Relaxed structures from a DFT study of O on N's site in GaAl7N8 (Cm)

They can include metastable forms and reference structures, such as a clean host or a free molecule. Learned potentials proposed many of the starting structures, and made any amorphous part.

A periodic cell (Al28Ga4N31O, charge +1), relaxed in r2SCAN:
64
Lattice="-5.0094 -6.2314 -5.3961 5.0094 -6.2314 5.3961 -5.0098 -6.2314 5.3975" pbc="T T T"
Al -5.009 -7.794 -2.695
Al -2.493 -9.353 -1.806
N -4.387 -9.349 -1.843
N -4.409 -6.231 -1.786
Al -2.528 -6.231 -1.848
Al -2.494 -3.109 -1.806
N -6.909 -12.462 0.007
Al -5.001 -12.462 0.002
N -6.969 -9.349 0.001
Ga -5.014 -9.348 -0.006
N -1.901 -9.332 -0.005
O -1.962 -6.231 -0.003
N -1.901 -3.129 -0.004
Al -7.51 -10.911 0.908
N -4.394 -10.933 0.922
Al -2.5 -10.903 0.902
N 0.616 -10.873 0.926
Al -2.514 -7.833 0.927
N 0.596 -7.824 0.92
N -4.384 -7.742 0.911
Al -2.514 -4.63 0.928
N 0.596 -4.639 0.919
N 0.616 -1.589 0.925
N -6.907 -14.012 2.719
Al -5.005 -14.032 2.695
N -1.9 -14.026 2.7
N -6.908 -10.913 2.72
Al -5.006 -10.894 2.696
N -1.9 -10.899 2.7
Al 0 -10.9 2.701
Al -5.006 -7.782 2.7
N -1.898 -7.78 2.69
Al 0.003 -7.787 2.71
N -1.897 -4.681 2.69
Al 0.003 -4.676 2.709
N -4.402 -12.463 3.55
N -4.415 -15.583 3.593
Al -2.511 -15.58 3.593
Al -2.489 -12.463 3.582
N -4.416 -9.342 3.593
Al -2.512 -9.345 3.592
N 0.622 -9.345 3.553
N -4.385 -6.231 3.558
Al -2.493 -6.231 3.606
N 0.594 -6.231 3.595
Al 2.499 -6.231 3.589
Al -5.002 -15.591 5.392
Ga -4.898 -12.464 5.391
N -1.927 -12.462 5.395
Al -0.025 -12.462 5.396
Al -5.002 -9.335 5.391
N -1.96 -9.344 5.396
Ga -0.004 -9.347 5.39
N 3.051 -6.231 5.391
Ga 5.006 -6.231 5.395
Al -2.502 -14.025 6.304
N 0.626 -10.951 6.307
Al -2.501 -10.9 6.304
Al -2.501 -7.782 6.303
N 0.616 -7.761 6.317
Al 2.509 -7.79 6.298
N -1.898 -14.018 8.093
N -1.897 -10.907 8.093
Al 0.004 -10.911 8.096

A periodic cell (Al28Ga4N31O, charge -1), relaxed in r2SCAN:
64
Lattice="-5.0094 -6.2314 -5.3961 5.0094 -6.2314 5.3961 -5.0098 -6.2314 5.3975" pbc="T T T"
Al -5.025 -7.811 -2.737
N -4.496 -6.233 -1.927
Al -2.589 -6.23 -1.868
Al -7.52 -9.354 -1.817
N -4.38 -9.346 -1.849
Al -2.487 -9.344 -1.812
Al -2.484 -3.118 -1.811
O -2.851 -6.215 -0.068
N -6.948 -9.366 -0.025
Ga -5.01 -9.367 -0.011
N -1.895 -9.322 -0.009
Al -4.855 -6.227 -0.014
Ga -0.075 -6.248 0.031
N -1.896 -3.141 -0.007
Al -7.511 -10.903 0.892
N -4.393 -10.948 0.912
Al -2.503 -10.892 0.894
N 0.616 -10.866 0.889
N 0.739 -7.87 0.949
Al -2.512 -7.766 0.881
Al -2.537 -4.675 0.891
N 0.722 -4.608 0.94
N 0.614 -1.6 0.889
N -4.433 -7.831 0.957
N -6.906 -14.005 2.698
Al -4.983 -13.992 2.714
N -1.9 -14.048 2.678
N -6.904 -10.92 2.699
Al -4.98 -10.933 2.713
N -1.898 -10.877 2.678
Al -0.015 -10.885 2.659
Al -5.003 -7.804 2.715
N -1.889 -7.78 2.674
Al 0.031 -7.786 2.664
N -1.893 -4.68 2.672
Al 0.027 -4.68 2.662
N -4.299 -12.463 3.528
N -4.372 -6.23 3.55
N -4.411 -15.565 3.599
Al -2.431 -12.462 3.6
N -4.41 -9.36 3.597
N 0.631 -9.35 3.55
Al -2.51 -9.339 3.575
Al -2.478 -6.231 3.583
N 0.598 -6.232 3.591
Al 2.502 -6.232 3.586
Al -4.978 -15.537 5.399
N -1.807 -12.463 5.39
Al -4.979 -9.391 5.397
N -1.946 -9.329 5.37
Ga -0.009 -9.321 5.383
Ga -5.01 -6.232 5.386
N -1.901 -6.231 5.389
Al 0.009 -6.231 5.389
N 3.055 -6.231 5.39
Al -2.423 -14.011 6.29
Al -2.433 -10.917 6.287
Al -2.505 -7.791 6.288
Al 2.505 -7.799 6.291
N 0.615 -7.745 6.309
N 0.561 -10.853 6.359
N -1.879 -14.019 8.117
N -1.888 -10.907 8.115
Al -0.002 -10.889 8.115

A periodic cell (Al28Ga4N31O, atomic moments summing to 0.7 μB), relaxed in r2SCAN:
64
Lattice="-5.0094 -6.2314 -5.3961 5.0094 -6.2314 5.3961 -5.0098 -6.2314 5.3975" pbc="T T T"
Al -5.011 -7.804 -2.718
N -4.383 -9.348 -1.847
Al -2.489 -9.346 -1.812
N -4.454 -6.231 -1.839
Al -2.564 -6.231 -1.848
Al -2.489 -3.116 -1.812
N -6.962 -9.36 -0.019
Ga -5.02 -9.362 -0.018
N -1.903 -9.325 -0.007
Al -4.985 -6.232 -0.008
O -2.416 -6.235 -0.011
N -1.904 -3.138 -0.006
Al -7.513 -10.909 0.895
N -4.395 -10.937 0.908
Al -2.502 -10.9 0.894
N 0.614 -10.872 0.903
N -4.437 -7.782 0.926
Al -2.559 -7.822 0.912
N 0.672 -7.848 0.928
Al -2.556 -4.644 0.911
N 0.677 -4.609 0.931
N 0.614 -1.589 0.904
N -6.908 -14.004 2.704
Al -4.993 -14.01 2.695
N -1.89 -14.041 2.682
N -6.908 -10.921 2.704
Al -4.994 -10.915 2.696
N -1.89 -10.884 2.681
Al -0.002 -10.89 2.678
Al -5.013 -7.792 2.708
N -1.898 -7.783 2.672
Al 0.014 -7.786 2.677
N -1.898 -4.679 2.672
Al 0.014 -4.676 2.678
N -4.313 -12.463 3.496
N 0.628 -9.345 3.547
N -4.379 -6.231 3.548
N -4.414 -15.575 3.588
Al -2.511 -15.582 3.58
Al -2.443 -12.462 3.573
N -4.414 -9.35 3.589
Al -2.51 -9.343 3.58
Al -2.486 -6.231 3.587
N 0.592 -6.231 3.585
Al 2.496 -6.231 3.583
Al -4.993 -15.562 5.391
Ga -4.924 -12.458 5.371
N -1.882 -12.462 5.387
Al -4.994 -9.362 5.391
N -1.952 -9.333 5.378
Ga -0.01 -9.332 5.377
N -1.9 -6.231 5.389
Al 0.009 -6.232 5.387
N 3.052 -6.231 5.385
Al -2.464 -14.023 6.294
Al -2.462 -10.901 6.295
N 0.575 -10.913 6.321
Al -2.504 -7.784 6.291
N 0.615 -7.758 6.304
Al 2.507 -7.794 6.29
N -1.894 -14.019 8.102
N -1.892 -10.906 8.103
Al -0.003 -10.902 8.103
Ga -0.004 -12.462 10.782

A periodic cell (Al28Ga4N31O, charge +1), relaxed in r2SCAN:
64
Lattice="-5.0094 -6.2314 -5.3961 5.0094 -6.2314 5.3961 -5.0098 -6.2314 5.3975" pbc="T T T"
Al -5.009 -7.793 -2.691
Al -7.515 -9.347 -1.81
N -4.379 -9.342 -1.836
Al -2.482 -9.349 -1.802
N -4.41 -6.225 -1.819
Al -2.504 -6.238 -1.802
Al -2.478 -3.104 -1.799
N -6.929 -12.456 0.006
N -1.948 -12.448 0.006
N -1.883 -9.359 0.011
N -6.988 -9.347 0.003
Ga -5.018 -9.341 -0.004
Al -4.999 -6.226 -0.002
N -1.954 -6.232 -0.003
N -1.895 -3.108 0
Al -7.442 -10.906 0.908
N -4.41 -10.935 0.923
Al -2.522 -10.896 0.907
O 0.635 -10.855 0.928
N -4.389 -7.754 0.915
Al -2.494 -7.79 0.906
N 0.622 -7.83 0.927
Al -2.493 -4.667 0.902
N 0.622 -4.64 0.924
N 0.624 -1.577 0.927
N -6.9 -14.019 2.704
Al -5.001 -14.018 2.7
N -1.897 -14.023 2.701
N -6.923 -10.907 2.7
Al -5.009 -10.904 2.707
N -1.881 -10.897 2.685
Al -0.005 -10.899 2.745
Al -5.001 -7.787 2.693
N -1.897 -7.788 2.702
Al 0.002 -7.781 2.703
N -1.892 -4.666 2.699
Al 0.007 -4.668 2.702
N 0.633 -9.345 3.538
N -4.412 -15.587 3.606
N -4.381 -12.46 3.556
Al -2.485 -12.463 3.593
N -4.416 -9.343 3.595
Al -2.511 -9.341 3.589
N -4.376 -6.217 3.561
Al -2.477 -6.224 3.589
N 0.593 -6.229 3.601
Al 2.495 -6.223 3.586
Ga -5.04 -6.306 5.348
Al -5.01 -15.536 5.376
Ga -5.01 -12.458 5.396
N -1.895 -12.46 5.392
Al -5 -9.353 5.399
N -1.955 -9.345 5.389
Ga -0.001 -9.347 5.388
Al 0.001 -6.232 5.397
Al -2.493 -14.005 6.306
Al -2.494 -10.907 6.298
N 0.621 -10.934 6.312
Al -2.488 -7.791 6.306
N 0.616 -7.756 6.314
Al 2.507 -7.795 6.306
N -1.89 -14.007 8.1
N -1.895 -10.906 8.096
Al 0 -10.9 8.085

A periodic cell (Al28Ga4N31O, charge -1), relaxed in r2SCAN:
64
Lattice="-5.0094 -6.2314 -5.3961 5.0094 -6.2314 5.3961 -5.0098 -6.2314 5.3975" pbc="T T T"
Al -5.01 -7.774 -2.729
N -4.376 -9.341 -1.867
Al -7.511 -9.352 -1.803
Al -2.486 -9.36 -1.801
N -4.406 -6.217 -1.812
Al -2.497 -6.237 -1.791
Al -2.511 -3.134 -1.798
N -6.912 -12.434 0.026
Ga -0.163 -12.326 0.006
Al 0.016 -9.464 0.048
N -6.89 -9.323 -0.037
Ga -4.956 -9.342 -0.022
N -1.915 -9.348 0.008
Al -5.006 -6.234 0.004
N -1.968 -6.24 0.01
Ga -0.012 -6.23 0.002
N -1.916 -3.145 0.009
Al -0.006 -3.095 -0.006
Al -2.438 -10.965 0.868
N -4.381 -10.937 0.927
N -4.389 -7.761 0.912
Al -2.498 -7.802 0.916
N 0.581 -7.805 0.903
Al -2.521 -4.686 0.911
N 0.598 -4.632 0.915
N 0.585 -1.564 0.896
Al -7.327 -10.845 0.96
O 1.052 -10.307 1.317
N -6.916 -14.023 2.712
Al -5.017 -14.041 2.743
N -1.903 -14.031 2.691
Al -4.95 -10.919 2.723
N -1.88 -10.899 2.7
Al 0.032 -10.874 2.703
Al -5.019 -7.808 2.691
N -1.907 -7.797 2.712
Al -0.012 -7.799 2.697
N -1.916 -4.677 2.702
Al -0.02 -4.666 2.689
N -6.823 -10.931 2.767
N -4.396 -6.278 3.526
Al 2.44 -6.272 3.55
N -4.405 -15.605 3.628
N -4.362 -12.482 3.57
Al -2.473 -12.47 3.592
N -4.407 -9.351 3.596
Al -2.511 -9.346 3.596
N 0.595 -9.32 3.642
Al -2.516 -6.237 3.616
N 0.541 -6.228 3.568
N 2.83 -6.348 5.332
N -1.905 -12.465 5.399
Ga -0.045 -9.351 5.438
N -1.99 -9.34 5.41
Al 0.042 -6.247 5.404
Al -2.53 -14.042 6.282
Al -2.52 -10.909 6.302
N 0.593 -10.945 6.336
Al -2.538 -7.761 6.305
Al 2.452 -7.846 6.301
N 0.562 -7.784 6.366
N -1.918 -14.052 8.069
N -1.914 -10.93 8.099
Al -0.006 -10.94 8.132

A periodic cell (Al28Ga4N31O, charge -3), relaxed in r2SCAN:
64
Lattice="-5.0094 -6.2314 -5.3961 5.0094 -6.2314 5.3961 -5.0098 -6.2314 5.3975" pbc="T T T"
Al -4.961 -7.792 -2.713
N -4.371 -9.363 -1.816
Al -2.485 -9.366 -1.798
Al -7.5 -9.347 -1.838
Al -2.494 -6.25 -1.787
N -4.402 -6.23 -1.792
Al -2.522 -3.142 -1.82
N -6.913 -9.318 -0.065
N -6.786 -12.452 0.011
Al 0.007 -9.469 0.013
Ga -4.981 -9.309 0.019
N -1.919 -9.341 0.009
N -1.968 -6.26 0.015
Ga -0.011 -6.218 -0.003
N -1.992 -3.202 -0.015
Al -0.058 -2.913 -0.032
Al -2.458 -10.953 0.871
Al -7.285 -10.885 0.914
Al -2.536 -7.805 0.929
N 0.58 -7.84 0.855
Al -2.538 -4.709 0.908
N 0.585 -4.589 0.853
N -4.462 -10.837 0.994
N -4.424 -7.734 0.967
N 0.847 -1.705 1.069
O 1.016 -10.48 1.151
Al 0.013 -10.957 2.594
Al -0.022 -7.827 2.64
Al -0.011 -4.638 2.632
Al -4.982 -14.055 2.74
N -1.876 -14.025 2.652
Al -4.973 -10.892 2.749
N -1.897 -10.9 2.701
N -1.9 -7.821 2.693
N -1.886 -4.645 2.67
N -6.849 -14.03 2.767
N -6.855 -10.939 2.755
Al -5.052 -7.748 2.847
N 0.477 -6.235 3.413
N 0.595 -9.371 3.538
Al 2.391 -6.272 3.521
N -4.244 -6.188 3.467
N -4.391 -15.615 3.623
N -4.358 -12.48 3.559
Al -2.471 -12.469 3.562
N -4.385 -9.352 3.606
Al -2.511 -9.352 3.598
Al -2.409 -6.224 3.614
Ga 4.72 -6.516 5.303
N 2.204 -6.226 5.317
N -1.923 -12.465 5.38
Al -0.014 -12.473 5.41
N -1.921 -9.363 5.377
Ga 0.003 -9.388 5.375
Al 0.27 -6.229 5.383
Al 2.498 -7.804 6.206
Al -2.539 -14.045 6.251
N 0.587 -10.965 6.315
Al -2.535 -10.883 6.273
Al -2.369 -7.781 6.323
N 0.552 -7.876 6.379
N -1.966 -14.052 8.03
N -1.905 -10.932 8.08
Al 0.019 -10.935 8.113

A periodic cell (Al28Ga4N31O, charge -2, atomic moments summing to 0.4 μB), relaxed in r2SCAN:
64
Lattice="-5.0094 -6.2314 -5.3961 5.0094 -6.2314 5.3961 -5.0098 -6.2314 5.3975" pbc="T T T"
Al -5.005 -7.714 -2.767
N -4.383 -9.322 -1.887
Al -2.495 -9.35 -1.803
Al -7.498 -9.337 -1.813
N -4.383 -6.228 -1.752
Al -2.493 -6.239 -1.778
Al -2.533 -3.153 -1.81
N -6.87 -9.316 -0.051
N -6.899 -12.435 0.026
Ga -4.942 -9.325 -0.035
N -1.945 -9.324 0.009
Al -5.008 -6.229 0.032
N -1.966 -6.232 0.023
Ga -0.014 -6.244 0.002
N -1.928 -3.147 0.005
Al -0.011 -3.105 -0.008
Ga -0.192 -12.231 0.115
Al -2.435 -10.952 0.881
N -4.388 -10.931 0.917
N -4.396 -7.757 0.936
Al -2.507 -7.791 0.929
N 0.571 -7.823 0.888
Al -2.534 -4.683 0.925
N 0.599 -4.646 0.908
N 0.618 -1.612 0.879
Al -7.303 -10.84 0.951
O 1.103 -10.257 1.304
Al 0.007 -10.976 2.595
N -6.907 -14.018 2.711
Al -5.008 -14.029 2.72
N -1.9 -14.02 2.681
Al -4.942 -10.917 2.718
N -1.933 -10.884 2.727
Al -5.025 -7.806 2.713
N -1.903 -7.798 2.718
Al -0.01 -7.83 2.687
N -1.906 -4.674 2.706
Al -0.012 -4.663 2.683
N -6.814 -10.939 2.766
N -4.376 -6.301 3.548
N -4.376 -15.557 3.594
N -4.364 -12.479 3.567
Al -2.475 -12.466 3.593
N -4.417 -9.355 3.599
N 0.577 -9.375 3.613
Al -2.519 -9.34 3.609
Al 2.444 -6.268 3.551
Al -2.514 -6.239 3.62
N 0.542 -6.24 3.552
N 2.809 -6.331 5.333
Al -5.004 -15.747 5.4
N -1.911 -12.471 5.406
Ga -0.035 -9.378 5.424
N -1.978 -9.347 5.413
Al 0.054 -6.246 5.389
Al -2.542 -14.057 6.28
Al -2.518 -10.91 6.304
Al -2.53 -7.77 6.3
N 0.563 -7.787 6.34
Al 2.456 -7.835 6.295
N 0.584 -10.947 6.383
N -1.93 -14.058 8.072
N -1.926 -10.926 8.101
Al -0.01 -10.941 8.22

A periodic cell (Al28Ga4N31O, atomic moments summing to 0.6 μB), relaxed in r2SCAN:
64
Lattice="-5.0094 -6.2314 -5.3961 5.0094 -6.2314 5.3961 -5.0098 -6.2314 5.3975" pbc="T T T"
Al -5.005 -7.78 -2.719
N -4.374 -9.34 -1.856
Al -2.48 -9.357 -1.806
Al -7.51 -9.349 -1.811
N -4.403 -6.219 -1.816
Al -2.498 -6.236 -1.801
Al -2.485 -3.113 -1.793
N -6.92 -12.44 0.014
N -1.883 -9.362 0.007
N -6.936 -9.329 -0.019
Ga -4.987 -9.343 -0.022
Al -4.996 -6.229 -0.002
N -1.956 -6.239 0
N -1.903 -3.134 0.005
Al -7.394 -10.866 0.931
N -4.394 -10.934 0.918
Al -2.486 -10.939 0.878
N -4.386 -7.763 0.903
Al -2.494 -7.8 0.906
N 0.613 -7.803 0.916
Al -2.508 -4.681 0.907
N 0.613 -4.639 0.914
N 0.606 -1.59 0.902
O 0.843 -10.551 1.128
N -6.909 -14.021 2.703
Al -5.01 -14.026 2.715
N -1.897 -14.029 2.69
N -6.875 -10.911 2.728
Al -4.982 -10.913 2.706
N -1.872 -10.9 2.679
Al 0.022 -10.877 2.738
Al -5.006 -7.805 2.681
N -1.897 -7.796 2.701
Al -0.002 -7.786 2.699
N -1.902 -4.672 2.699
Al -0.004 -4.665 2.69
N -4.381 -6.262 3.528
N -4.407 -15.592 3.611
N -4.369 -12.469 3.558
Al -2.474 -12.466 3.583
N -4.409 -9.354 3.588
Al -2.509 -9.347 3.584
N 0.626 -9.324 3.59
Al -2.494 -6.234 3.598
N 0.563 -6.225 3.58
Al 2.462 -6.25 3.556
Al -4.99 -15.567 5.402
Ga -5.012 -12.455 5.392
N -1.894 -12.457 5.387
Al -5.005 -9.349 5.389
N -1.968 -9.342 5.39
Ga -0.02 -9.349 5.41
N 2.917 -6.302 5.354
Al 0.019 -6.238 5.396
Ga 4.901 -6.241 5.356
Al -2.5 -14.011 6.287
Al -2.504 -10.905 6.294
N 0.607 -10.938 6.324
Al -2.514 -7.776 6.298
N 0.581 -7.771 6.336
Al 2.471 -7.831 6.302
N -1.9 -14.03 8.077
N -1.904 -10.919 8.091
Al -0.001 -10.926 8.112

A periodic cell (Al28Ga4N31O, charge +1), relaxed in r2SCAN:
64
Lattice="-5.0094 -6.2314 -5.3961 5.0094 -6.2314 5.3961 -5.0098 -6.2314 5.3975" pbc="T T T"
Al -4.995 -7.811 -2.705
Al -7.516 -9.361 -1.811
N -4.375 -9.358 -1.839
Al -2.479 -9.357 -1.805
N -4.434 -6.239 -1.808
Al -2.513 -6.246 -1.809
Al -2.49 -3.122 -1.804
N -1.949 -12.471 0.01
N -6.966 -9.356 -0.006
Ga -5.012 -9.355 -0.006
N -1.893 -9.358 0.014
Al -4.995 -6.239 0.006
N -1.954 -6.242 -0.013
N -1.898 -3.125 -0.008
Al -2.511 -10.909 0.842
Al -7.512 -10.919 0.893
N -4.377 -10.946 0.934
N 0.599 -10.884 0.916
N -4.392 -7.768 0.917
Al -2.5 -7.795 0.897
N 0.624 -7.825 0.914
Al -2.492 -4.681 0.899
N 0.62 -4.652 0.919
N 0.625 -1.606 0.914
N -6.901 -14.026 2.702
Al -5 -14.028 2.695
N -1.888 -14.023 2.691
N -6.923 -10.919 2.695
Al -5.029 -10.915 2.696
O -1.878 -10.909 2.698
Al 0.082 -10.915 2.695
Al -5.003 -7.797 2.694
N -1.889 -7.814 2.691
Al 0.014 -7.791 2.693
N -1.889 -4.679 2.694
Al 0.011 -4.683 2.699
N -4.364 -12.456 3.543
N -4.41 -15.584 3.592
Al -2.496 -12.524 3.622
N -4.401 -9.37 3.584
N 0.61 -9.358 3.552
Al -2.524 -9.304 3.617
N -4.375 -6.246 3.551
Al -2.479 -6.236 3.59
N 0.6 -6.241 3.598
Al 2.503 -6.24 3.59
Al -4.993 -15.579 5.39
Ga -5.01 -12.468 5.39
N -1.893 -12.461 5.387
Al -5.001 -9.363 5.397
N -1.95 -9.37 5.384
Ga 0.006 -9.361 5.403
Ga -5.002 -6.253 5.385
N -1.898 -6.241 5.395
Al 0.008 -6.244 5.396
Al -2.493 -14.027 6.3
Al -2.5 -10.919 6.311
N 0.624 -10.949 6.316
Al -2.491 -7.797 6.301
N 0.619 -7.767 6.314
Al 2.51 -7.81 6.293
N -1.894 -14.026 8.098
N -1.889 -10.919 8.1
Al 0.012 -10.916 8.096

A periodic cell (Al28Ga4N31O, charge -1), relaxed in r2SCAN:
64
Lattice="-5.0094 -6.2314 -5.3961 5.0094 -6.2314 5.3961 -5.0098 -6.2314 5.3975" pbc="T T T"
Al -5.035 -7.766 -2.671
Al -2.486 -9.357 -1.79
N -4.381 -9.348 -1.839
Al -2.433 -6.252 -1.781
Al -2.45 -3.113 -1.804
N -4.309 -6.276 -1.748
Ga -0.04 -12.441 0.011
N -1.884 -9.372 0.024
N -6.941 -9.334 -0.008
Ga -4.997 -9.346 0
Al -4.985 -6.235 0.003
N -1.944 -6.245 0.034
Ga 0 -6.23 0
N -1.949 -3.122 0.027
Al -0.054 -3.078 0.055
N -4.411 -10.953 0.901
Al -7.43 -10.905 0.897
N 0.722 -10.86 0.859
N -4.4 -7.759 0.942
Al -2.502 -7.822 0.939
N 0.613 -7.821 0.916
Al -2.518 -4.679 0.921
N 0.598 -4.629 0.921
Al -2.492 -10.909 0.999
N 0.595 -1.559 0.954
O -1.39 -11.57 2.306
N -1.93 -14.067 2.721
N -6.89 -14.035 2.706
Al -4.998 -14.032 2.693
Al 0.229 -10.994 2.65
N -6.864 -10.915 2.711
Al -4.889 -10.855 2.733
N -1.912 -7.794 2.724
Al -0.017 -7.82 2.697
Al -5.066 -7.732 2.708
N -1.908 -4.683 2.712
Al -0.009 -4.674 2.704
Al -2.476 -12.378 3.544
N 0.628 -9.387 3.534
N -4.424 -15.586 3.593
Al -2.521 -15.592 3.597
N -4.396 -12.486 3.558
Al -2.695 -9.362 3.585
N -4.399 -6.205 3.56
Al -2.502 -6.241 3.61
N 0.567 -6.246 3.577
Al 2.463 -6.224 3.568
N -4.604 -9.226 3.672
N 3.01 -6.242 5.342
Al -4.984 -15.585 5.395
N -1.886 -12.446 5.367
Ga -0.035 -9.358 5.365
N -1.985 -9.321 5.393
N -1.891 -6.242 5.4
Al 0.008 -6.248 5.387
Al -2.506 -14.006 6.27
Al -2.514 -10.891 6.268
N 0.599 -10.934 6.318
Al -2.516 -7.776 6.314
N 0.6 -7.774 6.304
Al 2.492 -7.786 6.311
N -1.944 -13.994 8.065
N -1.916 -10.906 8.077
Al -0.016 -10.899 8.093

A periodic cell (Al28Ga4N31O, charge -3, atomic moments summing to 0.7 μB), relaxed in r2SCAN:
64
Lattice="-5.0094 -6.2314 -5.3961 5.0094 -6.2314 5.3961 -5.0098 -6.2314 5.3975" pbc="T T T"
Al -5.094 -7.698 -2.684
N -4.403 -9.316 -1.86
Al -2.506 -9.344 -1.834
N -4.339 -6.221 -1.752
Al -2.469 -6.22 -1.781
Al -2.388 -3.103 -1.784
N -1.898 -9.355 -0.053
N -6.909 -12.451 0.019
Ga -0.082 -12.413 0.05
N -6.955 -9.363 0.012
Al -0.006 -9.358 0.023
Ga -5 -9.348 -0.006
Al -4.992 -6.22 -0.003
N -1.951 -6.249 0.039
Ga -0.005 -6.234 -0.001
N -1.896 -3.118 0.048
Al 0.002 -3.075 0.031
N -4.416 -10.955 0.879
Al -7.472 -10.906 0.95
N 0.68 -10.838 0.923
N -4.389 -7.756 0.931
N 0.614 -7.821 0.921
Al -2.505 -4.673 0.927
N 0.604 -4.632 0.918
Al -2.475 -10.878 1.037
Al -2.496 -7.855 0.955
N 0.586 -1.546 0.952
O -1.38 -11.905 2.128
N -6.905 -14.008 2.702
Al -5.006 -14.039 2.697
N -6.821 -10.909 2.727
Al -4.845 -10.872 2.728
Al -0.055 -10.85 2.743
Al -5.008 -7.754 2.716
Al -0.025 -7.828 2.705
N -1.908 -7.745 2.737
N -1.912 -4.686 2.721
Al -0.016 -4.656 2.696
N -1.974 -14.131 2.758
Al -2.502 -9.517 3.507
Al 2.46 -6.229 3.524
N -4.448 -15.604 3.609
Al -2.548 -15.623 3.624
N -4.41 -12.515 3.569
Al -2.47 -12.328 3.56
N 0.757 -9.292 3.578
N -4.404 -6.198 3.578
Al -2.51 -6.235 3.626
N 0.563 -6.227 3.557
N -4.509 -9.257 3.653
Ga -0.033 -9.356 5.344
N 2.979 -6.245 5.274
N -1.883 -12.505 5.412
N -1.975 -9.274 5.427
Al 0.013 -6.245 5.379
Al -2.505 -10.892 6.198
Al -2.501 -14.034 6.289
N 0.613 -10.929 6.333
Al -2.529 -7.753 6.317
N 0.605 -7.766 6.315
Al 2.506 -7.766 6.325
N -1.929 -10.902 8.035
N -1.889 -14.002 8.06
Al -0.032 -10.906 8.095

A periodic cell (Al28Ga4N31O, charge -2, atomic moments summing to 0.3 μB), relaxed in r2SCAN:
64
Lattice="-5.0094 -6.2314 -5.3961 5.0094 -6.2314 5.3961 -5.0098 -6.2314 5.3975" pbc="T T T"
Al -5.05 -7.753 -2.672
Al -2.485 -9.364 -1.83
N -4.385 -9.344 -1.85
Al -2.419 -6.267 -1.769
Al -2.437 -3.118 -1.792
N -4.295 -6.28 -1.746
N -1.855 -9.366 -0.053
Ga -0.057 -12.429 0.013
Ga -4.992 -9.354 -0.001
N -6.939 -9.342 -0.009
Al -4.97 -6.252 0.006
Ga -0.007 -6.242 0.002
N -1.946 -3.119 0.041
Al -0.048 -3.084 0.048
N -1.951 -6.275 0.055
N -4.444 -10.971 0.884
Al -7.417 -10.91 0.898
N 0.736 -10.857 0.853
N -4.395 -7.771 0.944
N 0.622 -7.833 0.916
Al -2.51 -4.692 0.923
N 0.59 -4.635 0.919
N 0.587 -1.556 0.95
Al -2.499 -7.899 0.978
Al -2.507 -10.821 1.054
O -1.359 -11.586 2.294
Al 0.245 -10.998 2.647
N -6.895 -14.038 2.683
Al -5.003 -14.046 2.678
N -1.939 -14.044 2.732
N -6.866 -10.922 2.718
Al -4.875 -10.872 2.731
Al -0.011 -7.819 2.699
Al -5.056 -7.748 2.709
N -1.903 -4.677 2.714
Al -0.005 -4.677 2.701
N -1.886 -7.781 2.752
Al -2.69 -9.46 3.527
N 0.643 -9.389 3.531
N -4.415 -15.598 3.572
Al -2.516 -15.58 3.592
N -4.432 -12.519 3.559
Al -2.495 -12.285 3.585
N -4.402 -6.209 3.556
Al -2.5 -6.242 3.608
N 0.58 -6.245 3.572
Al 2.474 -6.214 3.565
N -4.611 -9.242 3.669
N 3.001 -6.213 5.347
Al -4.975 -15.589 5.373
N -1.855 -12.496 5.399
Ga -0.032 -9.359 5.359
N -1.966 -9.293 5.383
Al 0.005 -6.257 5.375
N -1.895 -6.241 5.396
Al -2.517 -10.898 6.184
Al -2.496 -14.021 6.281
N 0.609 -10.94 6.31
Al -2.522 -7.774 6.297
N 0.606 -7.777 6.294
Al 2.498 -7.763 6.319
N -1.921 -10.912 8.032
N -1.939 -14.003 8.079
Al -0.021 -10.908 8.078

A periodic cell (Al28Ga4N31O, atomic moments summing to 0.4 μB), relaxed in r2SCAN:
64
Lattice="-5.0094 -6.2314 -5.3961 5.0094 -6.2314 5.3961 -5.0098 -6.2314 5.3975" pbc="T T T"
Al -4.99 -7.812 -2.698
Al -7.51 -9.365 -1.808
N -4.371 -9.359 -1.839
Al -2.471 -9.354 -1.834
N -4.388 -6.267 -1.791
Al -2.485 -6.268 -1.798
Al -2.471 -3.119 -1.791
N -1.85 -9.345 -0.068
Ga -0.019 -12.46 0.003
N -6.966 -9.353 0
Ga -5.011 -9.355 0.001
N -1.961 -6.274 0.011
Al -4.989 -6.244 0.007
Ga -0.01 -6.242 -0.002
N -1.918 -3.117 0.017
Al -0.012 -3.122 0.017
N -1.977 -12.4 0.057
N -4.444 -10.969 0.903
Al -7.494 -10.922 0.903
N 0.623 -10.878 0.923
Al -2.508 -7.878 0.943
N -4.41 -7.763 0.926
N 0.633 -7.825 0.913
Al -2.499 -4.692 0.902
N 0.611 -4.653 0.918
N 0.609 -1.593 0.918
Al -2.554 -10.778 0.957
N -6.896 -14.029 2.658
Al -4.998 -14.026 2.681
N -1.883 -14.045 2.694
N -6.915 -10.925 2.711
Al -5.008 -10.895 2.691
Al 0.124 -10.943 2.711
Al -5.014 -7.79 2.707
Al 0.029 -7.785 2.696
N -1.848 -7.741 2.714
N -1.888 -4.671 2.696
Al 0.012 -4.684 2.701
O -1.745 -11.07 2.778
Al -2.567 -9.335 3.441
N -4.357 -12.458 3.543
N 0.633 -9.361 3.544
N -4.396 -15.581 3.577
Al -2.478 -12.555 3.638
N -4.47 -9.346 3.625
N -4.389 -6.23 3.562
Al -2.487 -6.221 3.595
N 0.614 -6.234 3.596
Al 2.509 -6.208 3.619
N -1.984 -9.377 5.293
Al -4.977 -15.58 5.379
N -1.891 -12.479 5.404
Ga -0.024 -9.364 5.371
Al -0.008 -6.254 5.379
N -1.913 -6.244 5.392
Al -2.49 -14.027 6.32
Al -2.506 -10.911 6.274
N 0.614 -10.941 6.305
Al -2.507 -7.814 6.255
N 0.606 -7.778 6.297
Al 2.499 -7.781 6.296
N -1.902 -14.007 8.12
N -1.89 -10.913 8.068
Al 0.009 -10.91 8.085
